Relaxed structures: Cmcm CaPtO3(010) on Pbam Ca2SnO4(010)

3 cells of CaPtO3(010) on 4 of Ca2SnO4(010), with [100] along [001]; the film is strained by +4.2% and +4.0% in the plane and −4.0% along its normal. The learned potential PET-MAD placed the film on the substrate, for up to three pairs of terminations. DFT then relaxed up to 6 Å on each side of the interface, with the rest of the substrate held and the rest of the film rigid, and the same atoms of each slab alone.

The interface (62 Ca, 154 O, 30 Pt and 16 Sn atoms), relaxed in r2SCAN+rVV10:
262
Lattice="3.2679 0 0 0 22.9918 0 0 0 57.6" pbc="T T F"
O 1.631 3.879 6.718
O 1.631 9.627 6.718
O 1.631 15.375 6.718
O 1.631 21.123 6.718
Ca 3.266 5.237 6.955
Ca 3.266 10.985 6.955
Ca 3.266 16.733 6.955
Ca 3.266 22.481 6.955
O 0 1.515 8.023
O 0 7.263 8.023
O 0 13.011 8.023
O 0 18.759 8.023
Sn 1.634 2.851 8.453
Sn 1.634 8.599 8.453
Sn 1.634 14.347 8.453
Sn 1.634 20.095 8.453
O 3.267 4.139 9.034
O 3.267 9.887 9.034
O 3.267 15.635 9.034
O 3.267 21.383 9.034
Ca 0.001 0.41 10.275
O 1.634 2.075 10.335
Ca 0.001 6.158 10.275
O 1.634 7.823 10.335
Ca 0.001 11.906 10.275
O 1.634 13.571 10.335
Ca 0.001 17.654 10.275
O 1.634 19.319 10.335
Ca 0 3.277 11.548
O 1.633 4.96 11.452
Ca 0 9.024 11.548
O 1.633 10.708 11.452
Ca 0 14.773 11.548
O 1.633 16.456 11.452
Ca 0 20.52 11.548
O 1.633 22.203 11.452
O 0 1.305 12.832
O 0 7.053 12.832
O 0 12.801 12.832
O 0 18.549 12.832
Sn 1.634 0 13.307
Sn 1.634 5.748 13.307
Sn 1.634 11.496 13.307
Sn 1.634 17.244 13.307
O 0 4.443 13.782
O 0 10.191 13.782
O 0 15.939 13.782
O 0 21.687 13.782
Ca 0 2.471 15.066
Ca 0 8.219 15.066
Ca 0 13.967 15.066
Ca 0 19.715 15.066
O 1.634 0.786 15.178
O 1.634 6.534 15.178
O 1.634 12.282 15.178
O 1.634 18.03 15.178
O 1.634 3.66 16.277
O 1.634 9.408 16.277
O 1.634 15.156 16.277
O 1.634 20.904 16.277
Ca 0 5.345 16.389
Ca 0 11.093 16.389
Ca 0 16.841 16.389
Ca 0 22.589 16.389
O 0 1.569 17.672
O 0 7.317 17.672
O 0 13.065 17.672
O 0 18.813 17.672
Sn 1.634 2.874 18.147
Sn 1.634 8.622 18.147
Sn 1.634 14.37 18.147
Sn 1.634 20.118 18.147
O 0 4.179 18.622
O 0 9.927 18.622
O 0 15.675 18.622
O 0 21.423 18.622
Ca 3.256 11.93 19.803
Ca 3.252 0.381 19.928
Ca 0.038 17.674 19.883
Ca 3.251 6.113 19.974
O 1.621 7.803 20.022
O 1.634 13.587 19.98
O 1.657 19.352 20.018
O 1.621 2.115 20.056
O 1.612 10.744 20.962
Ca 0.017 14.87 21.067
O 1.674 16.565 21.058
O 1.614 22.172 21.116
Ca 3.248 9.063 21.192
O 1.606 4.933 21.334
Ca 0.006 20.465 21.269
Ca 3.245 3.214 21.395
O 3.239 12.884 22.293
O 3.231 7.096 22.519
O 3.236 1.167 22.584
Sn 1.604 11.674 22.733
O 0.279 18.543 22.692
Sn 1.601 22.893 23.006
Sn 1.595 5.957 23.104
O 3.23 15.792 23.137
Sn 1.71 17.122 23.059
O 3.221 10.273 23.251
O 3.215 21.534 23.422
O 3.223 4.705 23.823
Ca 3.211 13.865 24.603
O 1.578 12.276 24.653
Ca 0.752 19.817 24.826
Ca 1.567 9.742 24.887
O 1.559 0.367 25.023
O 1.56 7.087 25.034
O 1.357 15.872 25.013
O 2.474 18.162 25.088
Ca 1.548 3.788 25.534
Pt 2.917 16.425 26.087
Pt 3.188 0.327 26.229
O 3.184 2.364 26.313
Pt 3.188 7.267 26.302
O 3.2 9.314 26.28
O 3.191 21.211 26.571
O 3.171 5.25 26.812
O 3.071 14.507 26.857
O 1.341 16.915 27.269
O 1.547 0.419 27.49
O 1.549 7.591 27.513
Ca 1.43 13.878 28.191
Ca 1.575 21.238 28.173
Ca 1.528 5.591 28.463
Ca 3.118 9.315 28.525
Ca 3.142 1.835 28.58
Ca 3.025 17.319 28.762
O 3.115 11.795 29.509
O 3.119 4.096 29.597
O 3.1 15.036 29.643
O 3.103 19.538 29.583
O 3.125 22.634 29.632
O 3.123 7.241 29.659
O 1.482 9.566 30.099
O 1.501 1.91 30.169
O 1.404 17.259 30.278
Pt 1.48 11.507 30.787
Pt 1.47 19.211 30.85
Pt 1.484 22.964 30.849
Pt 1.482 3.821 30.855
Pt 1.482 7.634 30.851
Pt 1.47 15.309 30.883
O 1.478 5.75 31.567
O 1.478 13.414 31.567
O 1.478 21.078 31.567
O 3.113 0.305 32.072
O 3.112 3.53 32.073
O 3.113 7.968 32.072
O 3.112 11.194 32.073
O 3.113 15.632 32.072
O 3.112 18.858 32.073
Ca 1.479 1.917 33.206
Ca 3.112 5.75 33.191
Ca 1.479 9.581 33.206
Ca 3.112 13.414 33.191
Ca 1.479 17.244 33.206
Ca 3.112 21.077 33.191
O 1.477 4.137 34.322
O 1.479 7.36 34.323
O 1.477 11.801 34.322
O 1.479 15.024 34.323
O 1.477 19.465 34.322
O 1.479 22.688 34.323
O 3.113 1.918 34.83
O 3.113 9.582 34.83
O 3.113 17.246 34.83
Pt 3.113 0.001 35.561
Pt 3.111 3.834 35.562
Pt 3.113 7.665 35.561
Pt 3.111 11.498 35.562
Pt 3.113 15.329 35.561
Pt 3.111 19.162 35.562
O 3.112 5.75 36.296
O 3.112 13.414 36.296
O 3.112 21.078 36.296
O 1.479 0.305 36.801
O 1.478 3.53 36.802
O 1.479 7.968 36.801
O 1.478 11.194 36.802
O 1.479 15.632 36.801
O 1.478 18.858 36.802
Ca 3.113 1.917 37.934
Ca 1.478 5.75 37.919
Ca 3.113 9.581 37.934
Ca 1.478 13.414 37.919
Ca 3.113 17.244 37.934
Ca 1.478 21.077 37.919
O 3.111 4.137 39.05
O 3.112 7.36 39.051
O 3.111 11.801 39.05
O 3.112 15.024 39.051
O 3.111 19.465 39.05
O 3.112 22.688 39.051
O 1.479 1.918 39.558
O 1.479 9.582 39.558
O 1.479 17.246 39.558
Pt 1.479 0.001 40.289
Pt 1.477 3.834 40.291
Pt 1.479 7.665 40.289
Pt 1.477 11.498 40.291
Pt 1.479 15.329 40.289
Pt 1.477 19.162 40.291
O 1.478 5.75 41.024
O 1.478 13.414 41.024
O 1.478 21.078 41.024
O 3.113 0.305 41.529
O 3.112 3.53 41.53
O 3.113 7.968 41.529
O 3.112 11.194 41.53
O 3.113 15.632 41.529
O 3.112 18.858 41.53
Ca 3.112 5.75 42.648
Ca 3.112 13.414 42.648
Ca 3.112 21.077 42.648
Ca 1.479 1.917 42.663
Ca 1.479 9.581 42.663
Ca 1.479 17.244 42.663
O 1.477 4.137 43.779
O 1.479 7.36 43.78
O 1.477 11.801 43.779
O 1.479 15.024 43.78
O 1.477 19.465 43.779
O 1.479 22.688 43.78
O 3.113 1.918 44.287
O 3.113 9.582 44.287
O 3.113 17.246 44.287
Pt 3.113 0.002 45.037
Pt 3.112 3.819 44.984
Pt 3.113 7.665 45.037
Pt 3.112 11.483 44.984
Pt 3.113 15.329 45.037
Pt 3.112 19.147 44.984
O 3.108 5.742 45.729
O 3.108 13.406 45.729
O 3.108 21.07 45.729
O 1.478 3.486 46.2
O 1.478 11.15 46.2
O 1.478 18.814 46.2
O 1.479 0.264 46.323
O 1.479 7.927 46.323
O 1.479 15.591 46.323
Ca 1.475 5.567 47.276
Ca 1.475 13.231 47.276
Ca 1.475 20.895 47.276
Ca 3.114 2.062 47.399
Ca 3.114 9.726 47.399
Ca 3.114 17.389 47.399
O 3.106 4.35 48.536
O 3.106 12.014 48.536
O 3.106 19.678 48.536
O 1.481 2.059 48.878
O 1.481 9.723 48.878
O 1.481 17.387 48.878
Pt 1.468 3.788 49.771
Pt 1.468 11.452 49.771
Pt 1.468 19.116 49.771
O 3.105 3.639 50.886
O 3.105 11.303 50.886
O 3.105 18.967 50.886

The strained slab of Cmcm CaPtO3(010) alone (30 Ca, 90 O and 30 Pt atoms), relaxed in r2SCAN+rVV10:
150
Lattice="3.2679 0 0 0 22.9918 0 0 0 40.32" pbc="T T F"
O 1.473 7.501 7.199
O 1.474 15.164 7.199
O 1.473 22.828 7.199
Pt 3.104 0.016 8.323
Pt 3.104 7.68 8.323
Pt 3.104 15.344 8.323
O 3.113 5.965 9.231
O 3.114 13.629 9.231
O 3.113 21.293 9.231
O 1.473 0.531 9.588
O 1.473 8.195 9.588
O 1.473 15.859 9.588
Ca 1.478 5.92 10.666
Ca 1.479 13.583 10.666
Ca 1.479 21.247 10.666
Ca 3.108 1.713 10.784
Ca 3.108 9.377 10.784
Ca 3.109 17.04 10.784
O 3.109 4.112 11.771
O 3.109 11.776 11.771
O 3.109 19.44 11.771
O 3.109 7.327 11.902
O 3.109 14.991 11.902
O 3.109 22.655 11.902
O 1.475 1.923 12.368
O 1.474 9.587 12.368
O 1.475 17.251 12.368
Pt 1.475 3.843 13.049
Pt 1.475 11.507 13.049
Pt 1.475 19.171 13.049
Pt 1.475 0.001 13.107
Pt 1.475 7.665 13.107
Pt 1.475 15.329 13.107
O 1.475 5.764 13.801
O 1.475 13.428 13.801
O 1.475 21.092 13.801
O 3.109 0.318 14.306
O 3.109 3.544 14.307
O 3.109 7.982 14.306
O 3.109 11.208 14.307
O 3.109 15.646 14.306
O 3.109 18.872 14.307
Ca 1.475 1.93 15.439
Ca 3.109 5.763 15.425
Ca 1.475 9.594 15.439
Ca 3.109 13.427 15.425
Ca 1.475 17.258 15.439
Ca 3.109 21.091 15.425
O 1.474 4.151 16.556
O 1.475 7.374 16.556
O 1.474 11.814 16.556
O 1.475 15.038 16.556
O 1.474 19.478 16.556
O 1.475 22.701 16.556
O 3.11 1.931 17.064
O 3.11 9.595 17.064
O 3.11 17.259 17.064
Pt 3.11 0.014 17.794
Pt 3.108 3.847 17.796
Pt 3.11 7.678 17.794
Pt 3.108 11.511 17.796
Pt 3.11 15.342 17.794
Pt 3.108 19.175 17.796
O 3.109 5.764 18.53
O 3.109 13.428 18.53
O 3.109 21.092 18.53
O 1.475 0.318 19.035
O 1.475 3.544 19.036
O 1.475 7.982 19.035
O 1.475 11.208 19.036
O 1.475 15.646 19.035
O 1.475 18.872 19.036
Ca 3.11 1.93 20.168
Ca 1.475 5.763 20.153
Ca 3.11 9.594 20.168
Ca 1.475 13.427 20.153
Ca 3.11 17.258 20.168
Ca 1.475 21.091 20.153
O 3.108 4.151 21.284
O 3.109 7.374 21.285
O 3.108 11.814 21.284
O 3.109 15.038 21.285
O 3.108 19.478 21.284
O 3.109 22.701 21.285
O 1.476 1.931 21.792
O 1.476 9.595 21.792
O 1.476 17.259 21.792
Pt 1.476 0.014 22.523
Pt 1.474 3.847 22.524
Pt 1.476 7.678 22.523
Pt 1.474 11.511 22.524
Pt 1.476 15.342 22.523
Pt 1.474 19.175 22.524
O 1.475 5.764 23.258
O 1.475 13.428 23.258
O 1.475 21.092 23.258
O 3.109 0.318 23.763
O 3.109 3.544 23.764
O 3.109 7.982 23.763
O 3.109 11.208 23.764
O 3.109 15.646 23.763
O 3.109 18.872 23.764
Ca 1.475 1.93 24.896
Ca 3.109 5.763 24.882
Ca 1.475 9.594 24.896
Ca 3.109 13.427 24.882
Ca 1.475 17.258 24.896
Ca 3.109 21.091 24.882
O 1.474 4.151 26.012
O 1.475 7.374 26.013
O 1.474 11.814 26.012
O 1.475 15.038 26.013
O 1.474 19.478 26.012
O 1.475 22.701 26.013
O 3.11 1.931 26.521
O 3.11 9.595 26.521
O 3.11 17.259 26.521
Pt 3.108 3.833 27.218
Pt 3.108 11.497 27.218
Pt 3.108 19.161 27.218
Pt 3.11 0.015 27.271
Pt 3.11 7.679 27.271
Pt 3.11 15.343 27.271
O 3.105 5.755 27.963
O 3.105 13.419 27.963
O 3.105 21.083 27.963
O 1.475 3.5 28.433
O 1.475 11.164 28.433
O 1.475 18.828 28.433
O 1.476 0.277 28.557
O 1.476 7.941 28.557
O 1.476 15.605 28.557
Ca 1.472 5.581 29.51
Ca 1.472 13.245 29.51
Ca 1.472 20.909 29.51
Ca 3.11 2.075 29.633
Ca 3.11 9.739 29.633
Ca 3.11 17.403 29.633
O 3.103 4.364 30.77
O 3.103 12.027 30.77
O 3.103 19.691 30.77
O 1.478 2.073 31.112
O 1.478 9.737 31.112
O 1.478 17.401 31.112
Pt 1.465 3.801 32.005
Pt 1.465 11.465 32.005
Pt 1.465 19.129 32.005
O 3.101 3.653 33.12
O 3.101 11.317 33.12
O 3.101 18.981 33.12
